Relaxed structures from a DFT study of a C dangling bond (backed by three Si) near the interface of SiO2 on the polar faces of 4H-SiC

They can include metastable forms and reference structures, such as a clean host or a free molecule. Learned potentials proposed many of the starting structures, and made any amorphous part.

A reaction's end (C91H10NO63Si120, net moment 1 μB), relaxed in r2SCAN:
285
Lattice="11.0972 0 0 -0.4268 11.089 0 -0.8096 0.6209 25.9901" pbc="T T T"
C 4.056 4.628 0.507
C 4.924 1.613 0.65
C 3.175 7.624 0.629
C 10.837 0.118 0.744
C 1.868 2.38 0.739
C 9.948 3.049 0.689
C 6.159 6.853 0.719
C 8.269 9.019 0.713
C 7.931 0.986 0.799
C 1.006 5.326 0.769
C 9.199 6.054 0.804
C 0.18 8.288 0.801
C 5.301 9.802 0.801
C 2.303 10.561 0.756
C 7.008 3.873 0.932
Si 3.611 2.888 1.229
Si 2.766 5.858 1.21
Si 0.563 3.577 1.323
Si 5.721 5.127 1.306
Si 4.877 8.077 1.349
Si 1.891 8.817 1.339
Si 7.026 10.299 1.316
Si 1.439 0.662 1.369
Si 6.583 2.136 1.377
Si 8.744 4.306 1.37
Si 7.865 7.307 1.352
Si 9.979 9.505 1.37
Si 4.023 11.026 1.367
Si 9.615 1.379 1.456
Si -0.221 6.588 1.452
C 2.76 5.845 3.149
C 3.611 2.892 3.158
C 0.602 3.608 3.228
C 5.719 5.108 3.214
C 7.877 7.309 3.237
C 4.876 8.065 3.231
C 1.901 8.802 3.232
C 7.026 10.294 3.221
C 4.026 11.028 3.246
C 1.459 0.668 3.253
C 9.598 1.391 3.311
C 6.577 2.141 3.266
C 8.731 4.35 3.263
C -0.226 6.573 3.3
C 9.996 9.521 3.255
Si 2.327 4.12 3.809
Si 4.447 6.34 3.846
Si 6.162 0.415 3.877
Si 3.175 1.173 3.854
Si 0.199 1.897 3.906
Si 8.294 2.626 3.888
Si 5.299 3.381 3.853
Si 10.441 4.839 3.886
Si 7.437 5.586 3.857
Si 1.494 7.071 3.858
Si 9.579 7.805 3.893
Si 6.591 8.559 3.851
Si 3.601 9.3 3.872
Si 0.614 10.026 3.877
Si 8.725 10.755 3.894
C 2.335 4.12 5.729
C 4.452 6.34 5.745
C 6.588 8.557 5.749
C 6.164 0.41 5.767
C 3.179 1.169 5.76
C 0.197 1.897 5.788
C 8.293 2.627 5.773
C 5.305 3.378 5.753
C 10.44 4.846 5.77
C 7.44 5.59 5.752
C 1.49 7.072 5.754
C 9.581 7.806 5.776
C 3.604 9.299 5.767
C 0.619 10.027 5.775
C 8.723 10.755 5.78
Si 1.476 0.668 6.402
Si 9.577 1.394 6.388
Si 6.582 2.134 6.383
Si 3.605 2.889 6.389
Si 0.635 3.625 6.382
Si 8.726 4.356 6.376
Si 5.728 5.107 6.371
Si 2.757 5.839 6.386
Si -0.22 6.575 6.375
Si 7.863 7.322 6.372
Si 4.882 8.063 6.383
Si 1.903 8.796 6.395
Si 10.008 9.531 6.402
Si 7.015 10.273 6.401
Si 4.031 11.022 6.397
C 7.862 7.33 8.249
C 1.476 0.669 8.295
C 9.576 1.391 8.263
C 6.58 2.126 8.268
C 3.61 2.885 8.29
C 0.642 3.627 8.263
C 8.73 4.356 8.256
C 5.726 5.11 8.255
C 2.757 5.839 8.286
C -0.215 6.58 8.254
C 4.885 8.063 8.277
C 1.905 8.796 8.287
C 10.01 9.534 8.289
C 7.014 10.278 8.295
C 4.032 11.019 8.294
Si 6.992 3.856 8.848
Si 9.161 6.112 8.838
Si 7.874 0.917 8.923
Si 4.881 1.651 8.945
Si 1.907 2.4 8.93
Si 10.038 3.105 8.858
Si 4.032 4.607 8.925
Si 1.051 5.345 8.918
Si 6.163 6.829 8.9
Si 3.186 7.564 8.924
Si 0.196 8.3 8.909
Si 8.296 9.044 8.913
Si 5.308 9.783 8.93
Si 2.329 10.522 8.923
Si -0.666 11.265 8.915
C 10.05 3.094 10.722
C 6.985 3.848 10.7
C 9.162 6.118 10.688
C 7.878 0.921 10.836
C 1.907 2.409 10.838
C 4.038 4.609 10.834
C 1.051 5.342 10.83
C 6.166 6.829 10.799
C 3.192 7.567 10.832
C 0.192 8.294 10.802
C 8.296 9.044 10.81
C 5.31 9.783 10.836
C 2.326 10.524 10.812
C -0.669 11.273 10.809
C 4.88 1.65 10.875
Si 8.732 4.353 11.118
Si 1.472 0.675 11.42
Si 5.771 5.091 11.404
Si -0.258 6.561 11.411
Si 7.882 7.298 11.404
Si 1.896 8.799 11.43
Si 10.013 9.542 11.41
Si 9.587 1.425 11.464
Si 6.606 2.163 11.462
Si 3.601 2.901 11.507
Si 0.604 3.621 11.467
Si 2.764 5.843 11.466
Si 4.901 8.059 11.475
Si 7.021 10.278 11.453
Si 4.022 10.998 11.487
C 8.74 4.338 12.843
C 1.477 0.677 13.278
C 5.816 5.078 13.287
C -0.284 6.533 13.315
C 7.902 7.27 13.303
C 1.878 8.796 13.306
C 10.017 9.558 13.283
C 7.022 10.278 13.344
C 9.585 1.451 13.446
C 6.62 2.175 13.397
C 0.566 3.626 13.423
C 2.785 5.859 13.375
C 4.92 8.053 13.421
C 4.021 10.98 13.41
C 3.585 2.92 13.47
Si 7.637 5.437 13.818
Si 8.356 2.877 13.9
Si 10.197 4.792 13.87
Si 4.556 6.297 13.941
Si 1.422 7.072 13.912
Si 9.597 7.815 13.867
Si 0.62 10.045 13.9
Si 8.73 10.777 13.948
Si 6.17 0.426 13.976
Si 3.166 1.148 13.969
Si 0.226 1.875 14.005
Si 5.348 3.41 13.977
Si 6.662 8.526 13.981
Si 3.557 9.216 14.041
Si 2.25 4.193 14.052
C 8.72 4.405 15.169
H 1.26 7.148 15.359
O 9.54 7.947 15.5
O 0.677 10.216 15.548
O 6.056 0.433 15.594
O 2.967 1.035 15.602
O 5.506 3.616 15.613
O 4.8 6.159 15.574
O 6.988 8.563 15.617
O 8.734 10.52 15.584
O 0.433 1.664 15.668
O 2.008 4.473 15.672
O 3.328 8.945 15.659
Si 1.54 0.553 16.227
Si 8.487 9.008 16.151
H 8.701 4.445 16.255
Si 5.19 4.907 16.54
H 10.402 1.737 17.104
Si 2.404 5.13 17.107
O 2.444 6.746 17.105
Si 3.086 8.241 17.114
Si 6.23 0.741 17.155
O 7.448 1.789 17.323
O 3.885 4.573 17.436
O 6.286 5.256 17.676
O 8.752 8.954 17.72
O 1.672 0.427 17.826
O 4.892 1.433 17.771
O 4.556 8.163 17.773
O 6.1 10.396 17.868
O 10.014 1.513 17.963
O 2.103 9.105 18.07
O 1.494 4.575 18.324
Si 8.608 2.142 18.394
O 8.739 3.763 18.545
Si 5.581 9.058 18.628
O 8.936 6.478 18.723
Si 1.472 10.327 18.927
Si 8.389 7.99 18.96
O 6.777 8.064 19.071
Si 4.546 2.197 19.16
O 2.982 2.582 19.263
Si 5.885 5.018 19.268
O 5.479 3.466 19.444
Si 8.71 5.07 19.504
Si 1.883 3.693 19.642
O 0.031 10.037 19.585
H 4.848 5.927 19.745
O 8.147 1.43 19.778
O 4.821 9.549 19.95
O 0.521 3.001 20.186
O 7.231 5.191 20.167
O 2.473 10.655 20.181
O 4.936 1.152 20.325
O 9.053 8.594 20.292
O 9.806 4.886 20.672
Si 4.029 10.741 20.668
O 2.475 4.64 20.849
Si -0.989 9.709 20.793
Si 8.666 1.157 21.279
Si -0.5 3.612 21.302
O 9.268 10.994 21.317
O 9.494 2.501 21.698
O 1.113 6.699 21.722
O -0.131 9.07 22.005
Si 1.704 5.246 22.15
O 7.33 0.915 22.203
O 4.51 10.599 22.211
O 0.474 4.211 22.469
H 7.567 3.833 22.69
Si 0.287 7.689 22.709
Si 5.608 11.45 23.053
O 10.055 6.914 23.216
H 6.422 2.945 23.518
O 2.601 5.483 23.48
N 7.166 3.633 23.602
O 5.187 1.522 23.786
H 6.714 4.499 23.906
O 1.253 7.968 23.969
O 9.322 4.486 24.065
O 9.544 1.96 24.24
O 4.188 3.685 24.251
O 5.123 5.969 24.34
O 3.985 8.194 24.283
O 6.719 8.202 24.311
O 8.723 10.323 24.341
O 6.155 10.595 24.288
O -0.022 11.307 24.322
O 2.609 1.609 24.366
O 2.416 10.157 24.363
Si 9.778 5.953 24.485
Si 3.705 5.158 24.625
Si 4.075 2.18 24.762
Si 8.584 3.167 24.844
Si 2.492 8.592 24.774
Si 5.348 7.502 24.852
Si 7.328 9.645 24.853
Si 1.478 11.341 24.906
Si 9.582 11.64 24.868
O 0.092 5.895 25.308
O 8.597 6.692 25.345
O 7.32 2.04 25.414
H 0.988 2.996 25.632
H -0.651 8.856 25.696
H 4.48 10.436 25.698

A reaction's end (C91H10NO63Si120, net moment 1 μB), relaxed in r2SCAN:
285
Lattice="11.0972 0 0 -0.4268 11.089 0 -0.8096 0.6209 25.9901" pbc="T T T"
C 4.042 4.631 0.515
C 3.158 7.617 0.632
C 7.946 1.037 0.734
C 4.915 1.619 0.654
C 0.96 5.295 0.727
C 6.144 6.863 0.708
C 8.264 9.021 0.701
C 10.838 0.106 0.76
C 1.875 2.375 0.756
C 10.001 3.045 0.776
C 9.174 6.066 0.803
C 0.172 8.284 0.802
C 5.29 9.809 0.782
C 2.304 10.549 0.758
C 7.006 3.887 0.924
Si 3.613 2.891 1.238
Si 2.739 5.849 1.178
Si 6.577 2.154 1.35
Si 5.712 5.137 1.295
Si 4.864 8.081 1.338
Si 1.883 8.81 1.345
Si 7.021 10.314 1.268
Si 1.447 0.654 1.376
Si 0.594 3.572 1.379
Si 8.736 4.316 1.376
Si -0.237 6.58 1.434
Si 7.843 7.316 1.352
Si 9.972 9.494 1.376
Si 4.018 11.03 1.366
Si 9.62 1.36 1.489
C 2.739 5.839 3.13
C 6.58 2.14 3.245
C 3.609 2.892 3.164
C 5.714 5.11 3.206
C 7.866 7.313 3.233
C 4.866 8.068 3.22
C 1.894 8.799 3.234
C 7.023 10.306 3.189
C 4.022 11.028 3.244
C 1.458 0.663 3.257
C 9.591 1.383 3.325
C 0.609 3.603 3.259
C 8.73 4.354 3.262
C -0.231 6.567 3.287
C 9.99 9.516 3.257
Si 5.299 3.381 3.846
Si 2.33 4.12 3.823
Si 4.434 6.34 3.831
Si 6.582 8.565 3.837
Si 6.159 0.418 3.865
Si 3.174 1.172 3.858
Si 0.2 1.89 3.918
Si 8.288 2.628 3.887
Si 10.439 4.84 3.892
Si 7.429 5.589 3.855
Si 1.486 7.067 3.854
Si 9.572 7.799 3.889
Si 3.595 9.301 3.869
Si 0.609 10.021 3.881
Si 8.716 10.746 3.897
C 5.304 3.376 5.746
C 2.335 4.121 5.735
C 7.435 5.591 5.747
C 4.445 6.34 5.734
C 1.485 7.07 5.75
C 6.582 8.561 5.737
C 6.161 0.411 5.757
C 3.176 1.169 5.761
C 0.193 1.893 5.793
C 8.289 2.628 5.769
C 10.436 4.846 5.771
C 9.577 7.803 5.771
C 3.599 9.3 5.763
C 0.614 10.026 5.775
C 8.716 10.751 5.778
Si 1.474 0.665 6.406
Si 9.571 1.392 6.389
Si 6.578 2.134 6.38
Si 3.605 2.889 6.39
Si 0.632 3.624 6.384
Si 8.721 4.357 6.376
Si 5.722 5.107 6.365
Si 2.754 5.84 6.387
Si -0.224 6.575 6.376
Si 7.858 7.323 6.366
Si 4.877 8.064 6.376
Si 1.899 8.794 6.394
Si 10.003 9.528 6.402
Si 7.008 10.273 6.399
Si 4.028 11.022 6.395
C 5.722 5.11 8.248
C 7.857 7.331 8.242
C 1.474 0.669 8.296
C 9.572 1.39 8.261
C 6.576 2.126 8.263
C 3.608 2.885 8.289
C 0.639 3.627 8.263
C 8.726 4.356 8.253
C 2.754 5.84 8.285
C -0.218 6.581 8.252
C 4.881 8.063 8.27
C 1.901 8.796 8.284
C 10.006 9.534 8.286
C 7.01 10.278 8.29
C 4.029 11.02 8.291
Si 6.988 3.857 8.845
Si 9.157 6.113 8.835
Si 7.87 0.917 8.922
Si 4.878 1.651 8.945
Si 1.905 2.4 8.932
Si 10.034 3.106 8.857
Si 4.029 4.608 8.925
Si 1.048 5.345 8.918
Si 6.159 6.83 8.896
Si 3.183 7.565 8.924
Si 0.193 8.3 8.909
Si 8.292 9.045 8.91
Si 5.304 9.783 8.928
Si 2.326 10.522 8.923
Si -0.669 11.266 8.915
C 10.048 3.096 10.719
C 6.982 3.849 10.696
C 9.159 6.12 10.683
C 7.875 0.923 10.832
C 1.905 2.41 10.838
C 4.035 4.61 10.831
C 1.048 5.343 10.828
C 6.163 6.83 10.792
C 3.189 7.568 10.83
C 0.191 8.296 10.8
C 8.294 9.045 10.804
C 5.307 9.784 10.831
C 2.323 10.524 10.811
C -0.671 11.275 10.806
C 4.877 1.651 10.874
Si 8.729 4.355 11.114
Si 1.469 0.676 11.421
Si 5.768 5.093 11.401
Si -0.26 6.562 11.41
Si 7.879 7.3 11.4
Si 1.894 8.8 11.432
Si 10.012 9.543 11.408
Si 7.018 10.279 11.448
Si 9.585 1.427 11.463
Si 6.603 2.164 11.461
Si 3.599 2.902 11.511
Si 0.601 3.622 11.469
Si 2.761 5.844 11.466
Si 4.899 8.061 11.473
Si 4.019 10.998 11.487
C 8.737 4.34 12.838
C 1.476 0.678 13.279
C 5.814 5.082 13.28
C -0.286 6.535 13.312
C 7.9 7.272 13.296
C 1.878 8.797 13.308
C 10.017 9.56 13.277
C 7.021 10.279 13.334
C 9.584 1.455 13.441
C 6.618 2.177 13.395
C 0.564 3.627 13.424
C 2.781 5.86 13.371
C 4.919 8.057 13.415
C 4.018 10.981 13.408
C 3.583 2.923 13.474
Si 7.634 5.439 13.813
Si 8.354 2.881 13.896
Si 10.193 4.794 13.868
Si 4.553 6.301 13.934
Si 1.42 7.073 13.913
Si 9.595 7.817 13.862
Si 0.618 10.047 13.903
Si 8.728 10.781 13.938
Si 6.17 0.425 13.969
Si 3.164 1.149 13.973
Si 0.225 1.875 14.009
Si 5.348 3.415 13.98
Si 6.662 8.528 13.976
Si 3.558 9.217 14.047
Si 2.247 4.197 14.058
C 8.716 4.41 15.162
H 1.261 7.146 15.36
O 9.539 7.955 15.493
O 6.064 0.41 15.583
O 2.963 1.032 15.605
O 5.516 3.633 15.611
O 4.789 6.173 15.561
O 6.992 8.57 15.609
O 0.677 10.215 15.55
O 8.734 10.531 15.571
O 0.432 1.66 15.672
O 1.997 4.483 15.675
O 3.339 8.942 15.667
Si 8.49 9.021 16.142
Si 1.54 0.549 16.237
H 8.693 4.45 16.247
Si 5.2 4.931 16.536
Si 6.238 0.708 17.146
H 10.408 1.692 17.123
Si 2.411 5.133 17.112
O 2.447 6.751 17.113
Si 3.095 8.243 17.128
O 7.446 1.767 17.313
O 3.893 4.577 17.418
O 6.294 5.331 17.645
O 8.774 8.983 17.707
O 1.666 0.426 17.838
O 4.88 1.357 17.76
O 4.556 8.171 17.805
O 6.138 10.368 17.851
O 10.003 1.46 17.971
O 2.108 9.111 18.076
O 1.518 4.568 18.339
Si 8.61 2.142 18.372
O 8.789 3.764 18.441
O 9.04 6.495 18.637
Si 5.619 9.045 18.638
Si 8.433 7.978 18.922
Si 1.508 10.337 18.949
O 6.818 8.039 19.042
Si 4.616 2.199 19.128
O 5.624 3.426 19.245
O 3.07 2.63 19.293
Si 5.94 5.012 19.251
Si 8.791 5.075 19.397
Si 1.932 3.703 19.663
H 4.866 5.862 19.745
O 0.1 10.03 19.673
O 8.147 1.498 19.789
O 4.909 9.569 19.981
O 7.328 5.247 20.051
O 0.597 2.957 20.211
O 2.553 10.685 20.16
O 5.022 1.183 20.315
O 9.088 8.569 20.265
O 9.877 4.846 20.568
Si 4.104 10.777 20.667
Si -0.991 9.694 20.814
O 2.451 4.677 20.879
Si 8.68 1.178 21.276
Si -0.468 3.591 21.271
O 9.242 10.981 21.288
O 9.556 2.477 21.719
H 6.59 3.467 21.663
O 1.061 6.717 21.756
N 5.974 4.162 22.064
O -0.234 9.039 22.091
O 7.366 0.956 22.227
Si 1.669 5.266 22.173
O 4.545 10.667 22.225
H 6.568 4.902 22.413
O 0.427 4.231 22.486
Si 0.19 7.642 22.759
H 5.529 3.738 22.865
Si 5.632 11.533 23.074
O 9.963 6.79 23.192
O 2.541 5.533 23.515
O 5.206 1.575 23.832
O 8.825 4.469 24.098
O 1.122 7.909 24.064
O 9.724 2.023 24.316
O 4.046 3.683 24.258
O 3.92 8.148 24.273
O 6.659 8.242 24.283
O 2.377 10.098 24.337
O 8.702 10.363 24.334
O 6.161 10.663 24.316
O -0.016 11.237 24.331
O 2.61 1.559 24.368
O 5.091 5.96 24.361
Si 9.592 5.881 24.468
Si 3.666 5.176 24.628
Si 4.054 2.182 24.767
Si 5.311 7.499 24.834
Si 2.429 8.543 24.772
Si 7.307 9.664 24.839
Si 1.484 11.299 24.905
Si 9.616 11.622 24.886
Si 8.767 3.128 25.04
O 7.402 2.167 25.326
O -0.096 5.659 25.285
O 8.56 6.783 25.348
H 0.987 3.007 25.651
H -0.656 8.858 25.697
H 4.445 10.438 25.679

A reaction's end (C91H10NO63Si120, net moment 1 μB), relaxed in r2SCAN:
285
Lattice="11.0972 0 0 -0.4268 11.089 0 -0.8096 0.6209 25.9901" pbc="T T T"
C 4.062 4.629 0.492
C 4.926 1.632 0.647
C 3.177 7.628 0.617
C 7.129 3.823 0.691
C 0.992 5.302 0.732
C 6.171 6.851 0.681
C 8.279 9.019 0.697
C 2.305 10.567 0.744
C 10.84 0.128 0.758
C 7.95 0.952 0.791
C 1.886 2.382 0.751
C 9.987 3.053 0.775
C 9.196 6.045 0.817
C 0.185 8.29 0.787
C 5.303 9.8 0.796
Si 3.623 2.895 1.244
Si 5.77 5.096 1.231
Si 2.767 5.855 1.179
Si 7.869 7.309 1.344
Si 4.881 8.069 1.34
Si 1.895 8.822 1.334
Si 7.03 10.281 1.33
Si 1.448 0.665 1.38
Si 6.607 2.129 1.35
Si 0.594 3.569 1.368
Si -0.214 6.585 1.432
Si 9.988 9.507 1.367
Si 4.026 11.031 1.358
Si 9.624 1.36 1.501
Si 8.782 4.309 1.457
C 5.76 5.079 3.148
C 2.766 5.831 3.121
C 6.606 2.134 3.228
C 3.623 2.888 3.161
C 0.621 3.6 3.25
C 7.886 7.303 3.227
C 4.887 8.054 3.215
C 1.911 8.796 3.221
C 7.038 10.279 3.222
C 4.038 11.025 3.235
C 1.472 0.66 3.257
C 9.61 1.382 3.338
C 8.746 4.345 3.298
C -0.213 6.565 3.283
C 10.006 9.516 3.251
Si 5.32 3.369 3.825
Si 2.341 4.113 3.818
Si 4.468 6.317 3.802
Si 1.508 7.061 3.848
Si 6.598 8.546 3.847
Si 6.177 0.407 3.865
Si 3.186 1.166 3.854
Si 0.216 1.887 3.919
Si 8.308 2.612 3.904
Si 10.463 4.837 3.9
Si 7.446 5.583 3.856
Si 9.591 7.796 3.881
Si 3.614 9.291 3.861
Si 0.625 10.018 3.874
Si 8.734 10.742 3.903
C 5.32 3.364 5.733
C 2.348 4.108 5.73
C 7.446 5.58 5.745
C 4.465 6.318 5.714
C 1.501 7.058 5.743
C 6.597 8.543 5.742
C 6.174 0.401 5.755
C 3.19 1.154 5.757
C 0.207 1.884 5.796
C 8.302 2.615 5.778
C 10.452 4.836 5.775
C 9.591 7.792 5.767
C 3.614 9.284 5.755
C 0.628 10.014 5.771
C 8.732 10.739 5.783
Si 1.488 0.654 6.402
Si 9.586 1.38 6.391
Si 6.591 2.122 6.38
Si 3.619 2.876 6.38
Si 0.648 3.614 6.385
Si 8.734 4.346 6.374
Si 5.737 5.093 6.359
Si 2.77 5.827 6.374
Si -0.208 6.565 6.374
Si 7.872 7.31 6.367
Si 4.891 8.045 6.367
Si 1.914 8.783 6.386
Si 10.018 9.517 6.399
Si 7.021 10.261 6.395
Si 4.042 11.007 6.388
C 5.735 5.099 8.245
C 7.872 7.319 8.244
C 1.487 0.659 8.294
C 9.585 1.382 8.265
C 6.588 2.117 8.264
C 3.621 2.876 8.284
C 0.652 3.618 8.265
C 8.738 4.348 8.254
C 2.768 5.831 8.278
C -0.204 6.573 8.252
C 4.893 8.05 8.266
C 1.915 8.786 8.281
C 10.02 9.525 8.285
C 7.022 10.268 8.289
C 4.041 11.009 8.288
Si 7.002 3.848 8.844
Si 9.171 6.102 8.836
Si 7.881 0.908 8.916
Si 4.889 1.641 8.938
Si 1.918 2.391 8.925
Si 10.046 3.099 8.858
Si 4.042 4.599 8.917
Si 1.061 5.337 8.913
Si 6.172 6.82 8.89
Si 3.196 7.555 8.916
Si 0.207 8.293 8.906
Si 8.305 9.036 8.905
Si 5.316 9.772 8.919
Si 2.338 10.513 8.918
Si -0.656 11.255 8.911
C 10.057 3.092 10.723
C 6.996 3.844 10.699
C 9.17 6.111 10.689
C 7.886 0.917 10.831
C 1.917 2.402 10.835
C 4.046 4.604 10.826
C 1.059 5.336 10.828
C 6.175 6.822 10.792
C 3.2 7.561 10.827
C 0.203 8.289 10.799
C 8.305 9.039 10.8
C 5.317 9.776 10.828
C 2.333 10.517 10.812
C -0.66 11.265 10.804
C 4.888 1.641 10.868
Si 8.74 4.349 11.124
Si 1.477 0.67 11.416
Si 5.779 5.083 11.398
Si -0.252 6.556 11.408
Si 7.893 7.293 11.397
Si 1.904 8.792 11.425
Si 10.022 9.534 11.401
Si 7.03 10.271 11.436
Si 9.598 1.421 11.455
Si 6.611 2.161 11.452
Si 3.612 2.894 11.496
Si 0.61 3.613 11.465
Si 2.772 5.836 11.455
Si 4.91 8.052 11.463
Si 4.027 10.99 11.474
C 8.745 4.332 12.854
C 1.48 0.669 13.282
C 5.82 5.073 13.284
C -0.278 6.528 13.314
C 7.908 7.266 13.3
C 1.886 8.786 13.309
C 10.022 9.553 13.278
C 7.03 10.27 13.331
C 9.59 1.447 13.435
C 6.624 2.168 13.392
C 0.573 3.618 13.428
C 2.788 5.85 13.367
C 4.925 8.047 13.415
C 4.026 10.971 13.405
C 3.59 2.912 13.466
Si 7.639 5.436 13.824
Si 6.179 0.416 13.941
Si 8.362 2.865 13.905
Si 10.207 4.789 13.878
Si 4.556 6.291 13.922
Si 1.426 7.061 13.907
Si 9.603 7.809 13.852
Si 0.624 10.034 13.892
Si 8.737 10.778 13.93
Si 3.169 1.142 13.955
Si 0.223 1.869 14.002
Si 5.353 3.404 13.957
Si 2.259 4.184 14.043
Si 6.668 8.519 13.968
Si 3.566 9.207 14.034
C 8.727 4.398 15.176
H 1.277 7.13 15.358
O 9.544 7.947 15.493
O 0.683 10.2 15.549
O 6.082 0.394 15.572
O 2.963 1.028 15.595
O 5.514 3.612 15.606
O 4.773 6.162 15.567
O 6.988 8.574 15.614
O 8.738 10.531 15.575
O 0.403 1.648 15.683
O 2.046 4.462 15.677
O 3.354 8.939 15.67
Si 8.493 9.014 16.121
Si 1.531 0.55 16.198
H 8.709 4.45 16.262
Si 5.203 4.914 16.509
Si 6.144 0.718 17.113
Si 2.433 5.125 17.101
O 2.447 6.744 17.139
Si 3.086 8.241 17.116
H 10.429 1.549 17.429
O 7.355 1.775 17.393
O 3.919 4.573 17.448
O 6.304 5.295 17.64
O 4.804 1.467 17.66
O 8.756 8.984 17.699
O 1.628 0.453 17.815
O 4.537 8.16 17.831
O 6.011 10.426 17.924
O 2.115 9.134 18.071
O 9.885 1.375 18.212
O 1.539 4.543 18.325
Si 8.52 2.167 18.398
O 8.713 3.748 18.568
O 8.951 6.482 18.681
Si 5.573 9.044 18.67
Si 8.414 8 18.922
Si 1.514 10.374 18.913
Si 4.577 2.224 19.074
O 6.803 8.076 19.065
Si 5.895 5.04 19.221
O 3.045 2.589 19.373
O 5.564 3.453 19.355
Si 8.706 5.102 19.494
Si 1.919 3.713 19.67
H 4.824 5.891 19.725
O 0.127 10.071 19.679
O 7.922 1.473 19.887
H 6.925 1.373 19.965
O 5.208 1.123 20.126
O 7.227 5.232 20.133
O 4.887 9.511 20.055
O 2.591 10.795 20.084
O 0.554 3.008 20.193
O 9.11 8.586 20.247
O 9.821 4.893 20.628
Si 4.119 10.794 20.634
Si -0.964 9.698 20.805
O 2.458 4.688 20.87
O 9.223 10.988 21.245
Si -0.485 3.637 21.282
Si 8.685 1.155 21.424
O 9.522 2.495 21.625
O 1.052 6.733 21.724
O -0.205 9.075 22.081
Si 1.661 5.291 22.16
O 4.473 10.82 22.202
O 7.336 0.964 22.276
O 0.436 4.241 22.473
Si 0.223 7.676 22.76
Si 5.587 11.549 23.141
O 9.994 6.862 23.214
O 2.52 5.533 23.496
O 5.248 1.634 23.897
O 9.028 4.465 23.976
O 1.194 7.928 24.02
O 4.101 3.722 24.221
O 2.605 1.603 24.338
O 9.619 2.102 24.267
O 5.015 6.047 24.278
O 6.709 8.227 24.276
O 3.963 8.29 24.26
O 2.322 10.153 24.307
O 8.665 10.43 24.305
O 6.089 10.572 24.281
O -0.065 11.358 24.324
Si 9.666 5.875 24.457
Si 3.64 5.199 24.619
H 6.099 3.845 24.652
Si 4.031 2.223 24.781
H 6.967 5.182 24.827
Si 5.313 7.559 24.816
Si 2.454 8.609 24.772
Si 7.313 9.675 24.843
Si 9.971 0.64 24.887
Si 1.44 11.356 24.897
Si 8.587 3.215 25.039
N 6.818 4.266 25.238
O -0.024 5.722 25.278
O 8.537 6.656 25.348
O 7.561 1.812 25.389
H 0.988 3.014 25.646
H -0.647 8.869 25.681
H 4.483 10.436 25.695
